Relaxed point defects in CuGaBPO6 (Cc)

Each is one defect in a periodic cell, named by the atoms that it adds and removes. Nearby atoms may have rearranged, and its site needn't be the most stable one. Unless it was free, the lattice is the bulk crystal's, which may come from another functional.

One O vacancy (B6Cu6Ga6O35P6, charge +2), loosely relaxed in r2SCAN:
59
Lattice="1.4902 -8.2428 4.7672 1.4902 8.2428 4.7672 -9.7614 0 4.7897" pbc="T T T"
Cu -0.685 -0.016 1.181
O -0.43 -1.818 1.546
Ga -0.46 2.529 2.6
O -1.918 -1.863 3.448
Cu -1.638 -0.048 3.651
O -1.529 1.798 3.941
B -2.823 2.046 4.355
B 1 -5.757 4.508
O -1.89 -4.44 4.719
O 1.373 -4.351 4.79
Ga -1.662 -2.664 5.125
O 0.094 -2.266 5.426
O -7.354 -2.243 5.459
O 0.601 -6.443 5.741
O -3.202 1.798 5.664
P -6.257 -3.218 5.846
P 1.174 -3.25 5.852
O -4.956 -2.41 5.913
Cu -2.981 -0.043 5.984
O -1.293 5.96 5.974
P -2.687 5.534 6.187
O -2.714 -1.833 6.336
B -3.886 -2.486 6.914
O -3.012 4.379 7.029
B 0.06 5.75 7.041
O -3.524 -3.918 7.148
O 0.267 4.341 7.121
O -6.549 -3.869 7.205
O 0.771 -3.903 7.195
O -7.242 4.319 7.209
Ga -2.769 2.51 7.34
Ga -6.478 -5.689 7.475
O -0.992 2.244 7.603
O -8.483 2.198 7.816
O -4.695 -6.006 7.975
O -2.222 -5.691 8.2
P -3.618 -4.982 8.236
O -4.267 -1.817 8.157
P 0.067 3.194 8.156
O -8.042 6.396 8.22
O 1.365 2.428 8.291
P -7.413 3.192 8.259
Cu -4.12 0.024 8.352
O -6.099 2.426 8.371
O -3.834 1.844 8.627
O -7.626 -6.43 8.673
B -4.962 2.523 9.314
O -4.581 3.937 9.53
O -3.769 -4.328 9.615
O -7.796 3.826 9.606
Ga -4.083 -2.542 9.81
Ga -7.617 5.639 9.844
O -2.267 -1.946 10.298
O -5.256 1.839 10.564
O -7.285 -2.475 10.771
Cu -5.232 0.011 10.773
O -5.054 -1.807 11.123
B -6.184 -2.517 11.756
Cu -6.365 -0.008 13.141

One O vacancy (B6Cu6Ga6O35P6, charge +1, atomic moments summing to 0.6 μB), loosely relaxed in r2SCAN:
59
Lattice="1.4902 -8.2428 4.7672 1.4902 8.2428 4.7672 -9.7614 0 4.7897" pbc="T T T"
Cu -0.716 -0.021 1.155
O -0.503 -1.817 1.474
Ga -0.454 2.529 2.608
O -1.912 -1.848 3.434
Cu -1.669 -0.04 3.624
O -1.55 1.81 3.924
B -2.831 2.081 4.376
B 0.985 -5.773 4.501
O -1.849 -4.436 4.751
O 1.343 -4.355 4.754
Ga -1.635 -2.639 5.088
O 0.127 -2.26 5.441
O -7.389 -2.264 5.482
O 0.62 -6.444 5.75
O -3.178 1.819 5.682
P 1.203 -3.26 5.835
P -6.282 -3.229 5.87
O -4.992 -2.404 5.94
Cu -2.954 -0.026 5.992
O -1.275 5.697 6.059
O -2.723 -1.835 6.299
P -2.731 5.775 6.561
B -3.885 -2.474 6.914
B -0.057 5.728 6.954
O -3.531 -3.912 7.138
O -3.215 4.429 7.096
O -6.572 -3.883 7.229
O 0.828 -3.905 7.187
O -7.235 4.289 7.188
O 0.408 4.357 7.188
Ga -2.824 2.657 7.338
Ga -6.479 -5.705 7.461
O -1.035 2.342 7.595
O -8.474 2.179 7.826
O -4.683 -6.025 7.91
O -2.237 -5.659 8.226
P -3.645 -4.97 8.231
O -4.235 -1.808 8.158
P 0.078 3.215 8.166
Cu -4.073 0.032 8.347
O 1.328 2.359 8.321
P -7.41 3.188 8.255
O -6.105 2.411 8.375
O -3.83 1.857 8.616
O -7.636 -6.44 8.658
B -4.958 2.503 9.312
O -3.887 -4.345 9.599
O -7.803 3.824 9.595
O -4.605 3.921 9.564
Ga -3.896 -2.52 9.824
Ga -7.657 5.639 9.825
O -2.138 -1.998 10.184
O -5.257 1.805 10.557
O -7.244 -2.497 10.722
Cu -5.195 -0.027 10.76
O -4.999 -1.846 11.09
B -6.134 -2.539 11.712
O -6.513 -1.859 12.941
Cu -6.365 -0.019 13.11

One Cu vacancy (B6Cu5Ga6O36P6, charge -1), loosely relaxed in r2SCAN:
59
Lattice="1.4902 -8.2428 4.7672 1.4902 8.2428 4.7672 -9.7614 0 4.7897" pbc="T T T"
O -0.44 -1.851 1.621
Ga -0.517 2.493 2.581
O -2.025 -1.839 3.402
Cu -1.828 -0.013 3.587
O -3.863 2.43 3.563
O -1.602 1.807 3.892
B -2.719 2.492 4.527
B 0.991 -5.762 4.569
O -1.771 -4.396 4.818
O 1.396 -4.3 4.758
O -2.35 3.913 4.768
Ga -1.637 -2.574 5.04
O -7.355 -2.227 5.393
O 0.125 -2.227 5.457
O 0.611 -6.421 5.736
P -6.288 -3.208 5.832
P 1.213 -3.226 5.844
O -3.098 1.831 5.775
P -2.52 5.033 5.819
O -1.229 5.828 5.917
O -4.98 -2.423 5.95
Cu -2.93 -0.008 5.964
O -2.724 -1.827 6.306
B -3.862 -2.497 6.929
B -0.088 5.77 6.914
O -3.494 -3.917 7.174
O 0.885 -3.889 7.187
O -6.656 -3.839 7.183
O -7.266 4.33 7.188
O 0.163 4.29 7.156
O -2.902 4.393 7.167
Ga -6.554 -5.659 7.448
Ga -2.764 2.579 7.43
O -4.761 -6.009 7.799
O -8.505 2.229 7.859
O -1.018 2.188 7.86
P -3.677 -5.031 8.225
O -4.238 -1.83 8.172
P 0.067 3.202 8.229
O -6.118 2.456 8.344
O 1.39 2.452 8.298
P -7.438 3.23 8.261
Cu -4.086 0.007 8.357
O -7.604 -6.416 8.704
O -3.868 1.826 8.665
B -4.996 2.508 9.31
O -4.042 -4.393 9.575
O -7.762 3.889 9.603
O -4.588 3.917 9.554
Ga -3.909 -2.575 9.834
Ga -7.695 5.728 9.887
O -2.127 -2.235 10.164
O -5.358 1.835 10.55
O -7.251 -2.416 10.744
Cu -5.217 -0.003 10.769
O -4.988 -1.826 11.087
B -6.139 -2.491 11.73
O -6.497 -1.81 12.961
Cu -6.339 0.022 13.15

One Ga vacancy (B6Cu6Ga5O36P6, charge -3), loosely relaxed in r2SCAN:
59
Lattice="1.4902 -8.2428 4.7672 1.4902 8.2428 4.7672 -9.7614 0 4.7897" pbc="T T T"
Cu -0.678 -0.045 1.217
O -1.933 -1.844 3.353
Cu -1.807 0.007 3.62
O -3.922 2.435 3.566
O -1.709 1.692 4.173
B -2.774 2.412 4.598
B 0.963 -5.829 4.67
O -1.825 -4.379 4.708
O 1.334 -4.423 4.92
O -2.459 3.893 4.853
Ga -1.558 -2.573 5.018
O -7.409 -2.264 5.381
O 0.194 -2.257 5.372
O 0.465 -6.575 5.676
P -6.302 -3.168 5.888
Cu -2.986 0.038 5.942
O -3.378 1.876 5.884
P -2.561 5.006 5.878
O -1.279 5.836 5.931
P 1.194 -3.305 5.996
O -5.044 -2.31 6.036
O -2.728 -1.813 6.223
O 1.029 6.348 6.236
B -3.834 -2.45 6.921
B -0.12 5.725 6.877
O -3.505 -3.882 7.136
O 0.182 4.292 7.061
O -6.688 -3.782 7.246
O -7.005 4.429 7.185
O -2.86 4.409 7.27
O 0.828 -3.694 7.362
Ga -6.618 -5.616 7.484
O -8.182 2.165 7.484
Ga -2.777 2.568 7.466
O -4.8 -5.959 7.714
O -0.997 2.177 7.761
P -7.306 3.167 8.08
P -3.703 -5.01 8.182
O -4.126 -1.78 8.184
O 1.408 2.491 8.216
P 0.079 3.198 8.151
O -5.876 2.547 8.273
Cu -3.974 0.052 8.428
O -7.603 -6.431 8.733
O -3.722 1.849 8.863
B -4.926 2.549 9.355
O -4.13 -4.352 9.507
O -7.718 3.755 9.478
O -4.477 3.947 9.67
Ga -7.716 5.556 9.736
Ga -3.926 -2.564 9.844
O -2.175 -2.236 10.291
O -5.425 1.906 10.568
O -7.192 -2.547 10.689
Cu -5.282 0.073 10.755
O -5.011 -1.73 11.023
B -6.115 -2.504 11.666
O -6.499 -1.822 12.905
Cu -6.353 0.003 13.188

One Ga vacancy (B6Cu6Ga5O36P6, charge -2, atomic moments summing to 1 μB), loosely relaxed in r2SCAN:
59
Lattice="1.4902 -8.2428 4.7672 1.4902 8.2428 4.7672 -9.7614 0 4.7897" pbc="T T T"
Cu -0.672 -0.03 1.204
O -1.878 -1.809 3.363
Cu -1.781 0.036 3.594
O -3.908 2.457 3.578
O -1.688 1.709 4.135
B 0.952 -5.824 4.646
B -2.763 2.434 4.59
O -1.836 -4.385 4.702
O 1.328 -4.44 4.927
O -2.429 3.892 4.869
Ga -1.553 -2.594 5.032
O -7.424 -2.287 5.38
O 0.189 -2.278 5.403
O 0.447 -6.588 5.664
P -6.313 -3.182 5.896
Cu -2.993 0.038 5.933
O -3.34 1.868 5.876
P -2.554 5.011 5.889
P 1.191 -3.329 6.017
O -5.058 -2.318 6.045
O -1.274 5.851 5.956
O -2.746 -1.801 6.193
O 1.032 6.372 6.213
B -3.843 -2.45 6.915
B -0.105 5.738 6.881
O -3.495 -3.874 7.136
O 0.216 4.314 7.07
O -6.998 4.445 7.218
O -6.705 -3.788 7.257
O -2.855 4.416 7.281
O 0.839 -3.731 7.381
O -8.193 2.173 7.423
Ga -6.604 -5.612 7.492
Ga -2.775 2.582 7.47
O -4.788 -5.952 7.727
O -0.985 2.187 7.725
P -7.326 3.153 8.066
P 0.078 3.206 8.141
P -3.697 -4.993 8.192
O -4.115 -1.768 8.18
O 1.408 2.495 8.22
O -5.901 2.533 8.291
Cu -3.976 0.055 8.423
O -7.616 -6.449 8.728
O -3.734 1.842 8.85
B -4.94 2.545 9.358
O -4.128 -4.344 9.519
O -7.768 3.719 9.466
O -4.483 3.933 9.678
Ga -7.72 5.512 9.732
Ga -3.922 -2.559 9.846
O -2.167 -2.238 10.286
O -5.429 1.893 10.58
O -7.2 -2.564 10.708
Cu -5.292 0.069 10.741
O -5.024 -1.722 11.023
B -6.122 -2.506 11.675
O -6.512 -1.812 12.922
Cu -6.368 0 13.185

One B vacancy (B5Cu6Ga6O36P6, charge -3), loosely relaxed in r2SCAN:
59
Lattice="1.4902 -8.2428 4.7672 1.4902 8.2428 4.7672 -9.7614 0 4.7897" pbc="T T T"
Cu -0.65 0.07 1.152
O -0.491 -1.754 1.414
Ga -0.53 2.651 2.719
O -1.998 -1.812 3.316
Cu -1.851 0.023 3.558
O -3.951 2.37 3.572
O -1.682 1.839 3.889
B 1.12 -5.684 4.57
O -1.849 -4.432 4.635
B -2.829 2.463 4.559
O 1.412 -4.233 4.815
O -2.493 3.897 4.766
Ga -1.763 -2.623 4.965
O 0.006 -2.222 5.346
O 0.671 -6.329 5.811
P -6.274 -3.081 5.841
P 1.117 -3.138 5.849
O -7.421 -2.022 5.756
O -3.147 1.807 5.807
P -2.534 4.922 5.917
O -1.202 5.678 5.894
Cu -2.962 -0.028 6.036
O -5.007 -2.222 6.146
O -2.701 -1.862 6.315
B -0.055 5.769 6.854
B -3.867 -2.476 7.001
O -6.565 -3.88 7.15
O -7.637 4.299 7.077
Ga -6.627 -5.73 7.19
O -3.519 -3.932 7.158
O 0.677 -3.787 7.175
O 0.514 4.435 7.155
O -2.75 4.249 7.255
O -0.781 2.293 7.412
Ga -2.724 2.412 7.565
O -4.813 -6.043 7.693
O -6.133 2.428 7.832
O -8.619 2.232 8.033
P -7.36 3.158 8.139
P 0.194 3.227 8.075
P -3.765 -5.075 8.176
O -7.96 6.445 8.221
O -4.084 -1.858 8.291
O 1.49 2.473 8.331
Cu -3.719 -0.057 8.617
O -7.497 -6.32 8.799
O -3.095 1.552 9.038
O -4.622 4.359 9.393
O -4.139 -4.465 9.538
O -7.564 3.864 9.521
Ga -7.533 5.659 9.839
Ga -3.915 -2.687 9.908
O -2.158 -2.322 10.404
O -5.909 1.536 10.717
O -7.428 -2.237 10.819
Cu -5.317 -0.126 10.771
O -5.062 -1.951 11.077
B -6.244 -2.509 11.732
Cu -6.26 0.084 13.13

One B vacancy (B5Cu6Ga6O36P6, charge -2, atomic moments summing to 1 μB), loosely relaxed in r2SCAN:
59
Lattice="1.4902 -8.2428 4.7672 1.4902 8.2428 4.7672 -9.7614 0 4.7897" pbc="T T T"
Cu -0.647 0.056 1.158
Ga -0.516 2.64 2.718
O -1.991 -1.804 3.327
Cu -1.848 0.025 3.556
O -3.948 2.369 3.569
O -1.679 1.835 3.89
B 1.115 -5.684 4.556
B -2.828 2.463 4.558
O -1.858 -4.413 4.667
O 1.431 -4.246 4.814
O -2.493 3.891 4.776
Ga -1.754 -2.603 4.987
O 0.022 -2.228 5.346
O -7.408 -2.017 5.715
O 0.705 -6.351 5.801
P -6.263 -3.071 5.846
P 1.13 -3.147 5.846
O -3.152 1.802 5.812
P -2.543 4.929 5.916
O -1.218 5.692 5.907
Cu -2.971 -0.023 6.022
O -5.009 -2.197 6.165
O 0.995 6.476 6.172
O -2.703 -1.837 6.341
B -0.066 5.766 6.859
B -3.874 -2.465 7.015
O -7.586 4.311 7.079
Ga -6.609 -5.681 7.178
O -3.522 -3.916 7.174
O -6.582 -3.847 7.168
O 0.695 -3.799 7.17
O 0.481 4.425 7.16
O -2.782 4.268 7.26
O -0.831 2.296 7.48
O -4.805 -6.045 7.649
Ga -2.76 2.446 7.562
O -6.105 2.421 7.839
O -8.595 2.235 8.011
P -7.335 3.152 8.134
P 0.166 3.237 8.105
P -3.763 -5.083 8.165
O -7.919 6.464 8.212
O -4.106 -1.859 8.321
O 1.465 2.477 8.344
Cu -3.847 -0.055 8.642
O -7.515 -6.328 8.735
O -3.151 1.515 9.003
O -4.582 4.326 9.433
O -4.167 -4.505 9.535
O -7.541 3.855 9.52
Ga -7.53 5.645 9.84
Ga -3.915 -2.747 9.915
O -2.173 -2.322 10.387
Cu -5.295 -0.124 10.733
O -5.83 1.531 10.687
O -7.413 -2.245 10.822
O -5.056 -1.933 11.046
B -6.23 -2.51 11.724
Cu -6.257 0.08 13.123

One interstitial O atom (B6Cu6Ga6O37P6, charge -2), loosely relaxed in r2SCAN:
61
Lattice="1.4902 -8.2428 4.7672 1.4902 8.2428 4.7672 -9.7614 0 4.7897" pbc="T T T"
Cu -0.722 -0.058 1.161
O -0.417 -1.838 1.503
Ga -0.557 2.39 2.727
Cu -2.826 0.051 3.196
O -1.703 -1.822 3.493
O -1.719 1.505 3.78
B 0.983 -5.803 4.494
B -2.69 2.338 4.571
O 1.31 -4.37 4.739
O -1.736 -4.444 4.817
Ga -1.588 -2.623 5.083
O -2.132 3.442 5.183
O -7.414 -2.229 5.434
O 0.163 -2.302 5.619
O -3.382 1.582 5.639
O 0.699 -6.476 5.748
P -6.317 -3.205 5.835
P 1.234 -3.34 5.888
Cu -3.072 -0.165 5.885
O -5.059 -2.356 5.995
O -1.212 5.867 6.156
O -2.735 -1.936 6.306
P -2.673 5.997 6.676
B -3.912 -2.493 6.946
Ga -2.733 2.9 6.927
B -0.027 5.758 7.024
O 0.951 -4.024 7.225
O -6.683 -3.888 7.167
O -3.723 -3.935 7.159
O -7.173 4.26 7.221
O 0.392 4.327 7.198
Ga -6.445 -5.701 7.41
O -3.07 4.716 7.426
O -2.845 7.222 7.537
O -1.073 2.338 7.71
O -8.488 2.162 7.842
O -4.733 -6.035 8.018
O -2.275 -5.598 8.23
O -4.193 -1.755 8.183
Cu -3.958 0.139 8.241
P 0.062 3.201 8.195
P -3.649 -4.985 8.285
O 1.32 2.318 8.329
P -7.405 3.145 8.267
O -3.777 2.018 8.398
O -6.122 2.345 8.411
O -7.636 -6.437 8.587
B -4.838 2.525 9.203
O -4.653 3.969 9.522
O -3.953 -4.317 9.633
O -7.789 3.801 9.603
Ga -3.763 -2.501 9.823
Ga -7.681 5.621 9.799
O -2.038 -2.078 10.163
O -5.035 1.794 10.491
O -7.187 -2.596 10.702
Cu -5.039 -0.039 10.716
O -4.956 -1.871 11.068
B -6.078 -2.575 11.687
O -6.493 -1.878 12.902
Cu -6.335 -0.03 13.074

One interstitial Cu atom (B6Cu7Ga6O36P6, charge +1), loosely relaxed in r2SCAN:
61
Lattice="1.4902 -8.2428 4.7672 1.4902 8.2428 4.7672 -9.7614 0 4.7897" pbc="T T T"
Cu -0.716 0.014 1.196
O -0.493 -1.805 1.561
Ga -0.542 2.601 2.637
O -2.113 -1.85 3.397
Cu -1.89 0.01 3.575
O -3.844 2.456 3.556
O -1.609 1.821 3.896
Cu -4.049 -2.315 3.989
B 1.022 -5.725 4.51
B -2.738 2.493 4.531
O 1.419 -4.311 4.746
O -1.746 -4.349 4.793
O -2.34 3.91 4.797
Ga -1.543 -2.547 5.085
O 0.214 -2.163 5.323
O -7.358 -2.203 5.464
O 0.635 -6.393 5.746
P -6.289 -3.22 5.811
P 1.244 -3.195 5.794
O -4.913 -2.456 5.784
O -3.118 1.839 5.775
P -2.554 5.052 5.788
O -1.262 5.858 5.913
Cu -2.942 0.004 5.971
O -2.684 -1.816 6.32
B -3.819 -2.507 6.926
B -0.146 5.744 6.883
O -3.481 -3.911 7.142
O 0.785 -3.821 7.121
O 0.207 4.342 7.135
O -6.528 -3.836 7.183
O -7.196 4.349 7.209
O -2.897 4.462 7.2
Ga -6.507 -5.676 7.438
Ga -2.784 2.59 7.423
O -4.728 -6.027 7.776
O -8.538 2.288 7.816
O -1.019 2.254 7.82
O -4.29 -1.835 8.105
P -3.668 -5.027 8.205
P -7.434 3.234 8.25
P 0.078 3.234 8.208
Cu -4.14 0.011 8.319
O -6.157 2.402 8.348
O 1.393 2.474 8.286
O -3.887 1.83 8.649
O -7.608 -6.408 8.675
B -5.027 2.488 9.29
O -4.06 -4.378 9.538
O -4.664 3.934 9.5
O -7.764 3.88 9.607
Ga -3.959 -2.559 9.787
Ga -7.659 5.701 9.851
O -2.161 -2.24 10.129
O -5.362 1.845 10.547
O -7.204 -2.443 10.731
Cu -5.219 0.01 10.752
O -4.97 -1.802 11.09
B -6.104 -2.491 11.726
O -6.495 -1.812 12.958
Cu -6.354 0.021 13.136

One interstitial Ga atom (B6Cu6Ga7O36P6, charge +1), loosely relaxed in r2SCAN:
61
Lattice="1.4902 -8.2428 4.7672 1.4902 8.2428 4.7672 -9.7614 0 4.7897" pbc="T T T"
Cu -0.691 -0.013 1.188
O -0.475 -1.828 1.517
Ga -0.516 2.589 2.648
O -1.999 -1.838 3.383
Cu -1.844 -0.004 3.551
O -3.923 2.349 3.611
Ga -4.524 -0.032 3.789
O -1.635 1.816 3.879
B 1.008 -5.756 4.533
B -2.732 2.498 4.558
O -1.789 -4.414 4.791
O 1.398 -4.343 4.77
O -2.415 3.912 4.754
Ga -1.625 -2.604 5.033
O -7.347 -2.242 5.412
O 0.143 -2.225 5.357
O 0.628 -6.425 5.774
P -6.276 -3.239 5.83
P 1.21 -3.216 5.808
O -3.085 1.813 5.798
P -2.556 5.023 5.826
O -4.958 -2.458 5.914
O -1.239 5.786 5.926
Cu -2.965 -0.025 5.965
O -2.717 -1.838 6.281
B -3.855 -2.515 6.917
B -0.115 5.724 6.9
O -6.616 -3.865 7.19
O -3.474 -3.942 7.169
O 0.812 -3.843 7.156
O -7.244 4.318 7.178
O 0.267 4.321 7.158
O -2.918 4.388 7.176
Ga -6.569 -5.684 7.434
Ga -2.77 2.582 7.466
O -4.771 -6.036 7.819
O -8.516 2.228 7.82
O -0.995 2.215 7.775
O -4.233 -1.843 8.146
P -3.708 -5.021 8.233
P -7.426 3.207 8.235
P 0.082 3.201 8.205
O -6.122 2.415 8.327
O 1.387 2.424 8.314
Cu -4.105 -0.011 8.357
O -7.617 -6.443 8.701
O -3.868 1.798 8.677
B -5.011 2.479 9.304
O -4.612 3.892 9.544
O -4.048 -4.381 9.575
O -7.772 3.844 9.589
Ga -3.914 -2.556 9.822
Ga -7.646 5.662 9.828
O -2.133 -2.214 10.189
O -5.38 1.813 10.546
O -7.241 -2.445 10.716
Cu -5.228 -0.016 10.755
O -4.99 -1.826 11.084
B -6.135 -2.512 11.705
O -6.514 -1.841 12.942
Cu -6.361 -0.01 13.134

One interstitial B atom (B7Cu6Ga6O36P6, charge +3), loosely relaxed in r2SCAN:
61
Lattice="1.4902 -8.2428 4.7672 1.4902 8.2428 4.7672 -9.7614 0 4.7897" pbc="T T T"
Cu -0.525 -0.053 1.201
O -0.382 -1.873 1.514
Ga -0.519 2.518 2.692
O -1.939 -2.03 3.322
Cu -1.917 -0.152 3.474
O -1.785 1.703 3.703
O -4.125 2.228 3.71
B -2.843 2.348 4.521
O -2.48 3.76 4.733
O -1.469 -4.581 4.777
Ga -1.576 -2.707 5.012
O -7.25 -2.143 5.124
O 0.204 -2.318 5.337
O -3.515 5.849 5.649
O 1.035 -6.467 5.709
P 1.296 -3.256 5.802
O -3.027 1.656 5.8
O -1.055 5.466 5.846
P -6.376 -3.156 5.853
Cu -2.957 -0.175 5.917
P -2.443 4.801 5.878
O -2.805 -2.004 6.143
O -5.145 -2.478 6.35
B -0.017 5.647 6.847
O -7.216 -3.79 7.013
B -3.806 -2.582 7.026
O 0.921 -3.93 7.122
O 0.633 4.186 7.139
O -3.449 -4.005 7.227
O -2.644 4.13 7.246
O -7.159 4.352 7.335
B -6.315 -6.119 7.516
Ga -2.615 2.316 7.468
O -4.981 -5.905 7.672
O -0.759 2.066 7.757
O -8.489 2.265 8.017
O 1.742 2.332 8.102
P 0.286 3.057 8.188
P -3.796 -5.063 8.281
O -3.917 -1.846 8.272
P -7.352 3.207 8.304
Cu -3.951 -0.015 8.475
O -6.068 2.402 8.539
O -7.176 -6.357 8.612
O -3.786 1.815 8.844
B -4.854 2.612 9.322
B -8.292 -5.749 9.387
O -8.206 -4.351 9.499
O -4.248 -4.408 9.58
O -4.501 3.938 9.645
O -7.646 3.912 9.723
Ga -7.569 5.889 9.706
Ga -3.782 -2.639 9.928
O -7.147 -2.501 10.674
Cu -5.193 0.041 10.818
O -5.422 1.982 10.973
O -4.93 -1.806 11.084
Ga -7.165 3.334 11.477
B -6.084 -2.455 11.664
O -6.575 -1.753 12.847
Cu -6.183 0.041 13.12

O in place of one Cu atom (B6Cu5Ga6O37P6, charge -1), loosely relaxed in r2SCAN:
60
Lattice="1.4902 -8.2428 4.7672 1.4902 8.2428 4.7672 -9.7614 0 4.7897" pbc="T T T"
O -0.464 0.797 1.415
O -0.414 -1.963 1.662
Ga -0.399 2.274 2.619
O -2.019 -1.883 3.406
Cu -1.834 -0.045 3.562
O -3.854 2.448 3.559
O -1.603 1.788 3.914
B 0.954 -5.672 4.379
B -2.707 2.501 4.528
O -1.728 -4.423 4.745
O 1.332 -4.261 4.684
O -2.345 3.929 4.77
Ga -1.647 -2.605 5.051
O -7.36 -2.271 5.368
O 0.31 -6.244 5.572
O 0.068 -2.307 5.646
O -3.109 1.838 5.772
P -2.532 5.043 5.826
P 1.2 -3.298 5.888
P -6.281 -3.214 5.856
O -1.271 5.897 5.914
O -5.008 -2.384 5.995
Cu -2.926 -0.009 5.951
O -2.737 -1.837 6.303
B -3.871 -2.489 6.944
B -0.124 5.746 6.893
O -0.032 4.24 7.042
O 0.995 -4.097 7.169
O -3.521 -3.923 7.166
O -6.666 -3.848 7.205
O -7.241 4.329 7.201
O -2.889 4.381 7.173
Ga -2.759 2.56 7.429
Ga -6.541 -5.671 7.451
O -4.762 -6.025 7.817
O -1.013 2.109 7.861
O -8.372 2.154 7.857
O 1.423 2.549 8.083
P 0.03 3.188 8.138
P -3.678 -5.033 8.227
O -4.223 -1.83 8.195
O -8.002 6.421 8.214
O -6.015 2.503 8.329
P -7.369 3.216 8.263
Cu -4.044 0 8.396
O -7.642 -6.387 8.71
O -3.809 1.811 8.719
B -4.939 2.506 9.335
O -4.058 -4.4 9.575
O -7.732 3.838 9.61
O -4.502 3.898 9.614
Ga -3.932 -2.585 9.852
Ga -7.699 5.68 9.889
O -2.162 -2.243 10.193
O -5.362 1.83 10.558
O -7.276 -2.47 10.77
Cu -5.24 -0.005 10.79
O -5.024 -1.827 11.088
B -6.154 -2.503 11.747
Cu -6.36 0.015 13.228

O in place of one Cu atom (B6Cu5Ga6O37P6, charge -3), loosely relaxed in r2SCAN:
60
Lattice="1.4902 -8.2428 4.7672 1.4902 8.2428 4.7672 -9.7614 0 4.7897" pbc="T T T"
Cu 0.08 -0.032 0.305
O -0.09 0.21 2.146
Ga -0.361 2.04 2.332
O -2.106 -1.984 3.42
Cu -1.621 -0.136 3.473
O -3.912 2.417 3.595
O -1.596 1.795 3.766
B 0.95 -5.582 4.352
B -2.634 2.476 4.439
O -2.344 3.937 4.663
O -1.79 -4.446 4.841
Ga -1.616 -2.616 5.063
O 0.326 -6.153 5.43
O -7.325 -2.248 5.353
O 0.081 -2.315 5.663
O -2.93 1.827 5.734
P -2.612 5.017 5.726
P -6.233 -3.182 5.81
P 1.25 -3.294 5.898
O -4.946 -2.358 5.935
Cu -2.793 -0.023 5.871
O -1.346 5.86 5.924
O -2.688 -1.836 6.341
O 1.044 5.695 6.579
B -3.852 -2.465 6.934
B -0.265 5.531 6.941
O -3.146 4.346 7.01
O 1.053 -4.146 7.123
O -0.546 4.035 7.132
O -3.511 -3.903 7.179
O -6.572 -3.827 7.156
O -7.145 4.506 7.172
Ga -6.59 -5.662 7.409
Ga -2.664 2.585 7.383
O -8.294 2.298 7.675
O -4.779 -6.004 7.767
O 1.404 2.775 7.987
O -1.034 1.94 8.11
P -3.704 -5.025 8.223
O -4.267 -1.801 8.162
O -5.961 2.622 8.223
P -7.333 3.335 8.169
Cu -4.032 0.039 8.314
P -0.053 3.117 8.257
O -7.687 -6.359 8.616
O -3.794 1.853 8.629
B -4.912 2.581 9.235
O -8.305 -4.146 9.417
O -7.68 3.912 9.532
O -4.432 3.954 9.549
O -4.129 -4.379 9.557
Ga -4.019 -2.558 9.835
Ga -7.719 5.783 9.907
O -2.2 -2.242 10.033
O -5.353 1.913 10.46
Cu -5.216 0.096 10.655
O -7.294 -2.351 10.825
O -5.029 -1.677 11.064
B -6.168 -2.34 11.801
O -6.497 -1.666 13.02

O in place of one Cu atom (B6Cu5Ga6O37P6, charge -2, atomic moments summing to 0.9 μB), loosely relaxed in r2SCAN:
60
Lattice="1.4902 -8.2428 4.7672 1.4902 8.2428 4.7672 -9.7614 0 4.7897" pbc="T T T"
Cu -0.555 -0.082 1.075
Ga -0.305 2.169 2.605
O 0.051 0.361 2.803
O -1.84 -1.9 3.379
Cu -1.62 -0.025 3.748
O -1.615 1.89 3.994
B 1.002 -5.823 4.417
B -2.76 2.535 4.513
O -1.77 -4.461 4.679
O 1.168 -4.342 4.686
O -2.499 3.991 4.803
Ga -1.582 -2.652 5.028
O -7.423 -2.253 5.396
O 0.545 -6.501 5.597
O 0.103 -2.336 5.694
O -3.231 1.864 5.749
P -6.306 -3.181 5.831
P 1.17 -3.424 5.916
Cu -2.971 0.011 5.866
P -2.634 5.048 5.906
O -5.034 -2.338 5.95
O -1.362 5.881 6.004
O 0.95 6.295 6.092
O -2.742 -1.822 6.177
B -3.855 -2.46 6.862
B -0.123 5.7 6.856
O 0.154 4.245 7.011
O -3.496 -3.89 7.065
O 0.847 -4.187 7.19
O -6.622 -3.831 7.18
O -8.177 2.529 7.201
O -2.906 4.351 7.247
O -6.748 4.591 7.176
Ga -6.582 -5.675 7.426
Ga -2.774 2.522 7.401
O -4.75 -5.999 7.641
O -1.005 2.128 7.712
P -7.187 3.337 7.975
P -3.695 -5.011 8.112
O -4.141 -1.795 8.122
O 1.383 2.376 8.123
P 0.074 3.143 8.091
O -5.924 2.489 8.183
O -2.384 -5.767 8.267
Cu -4.005 0.039 8.365
O -7.584 -6.399 8.677
O -3.753 1.845 8.78
B -4.94 2.56 9.285
O -7.729 3.809 9.343
O -4.135 -4.369 9.44
O -4.556 3.971 9.539
Ga -7.682 5.649 9.619
Ga -4.005 -2.568 9.797
O -2.28 -2.23 10.356
O -5.459 1.947 10.481
Cu -5.372 0.128 10.591
O -7.217 -2.761 10.736
O -5.151 -1.646 10.844
B -6.107 -2.41 11.666
O -6.539 -1.77 12.829
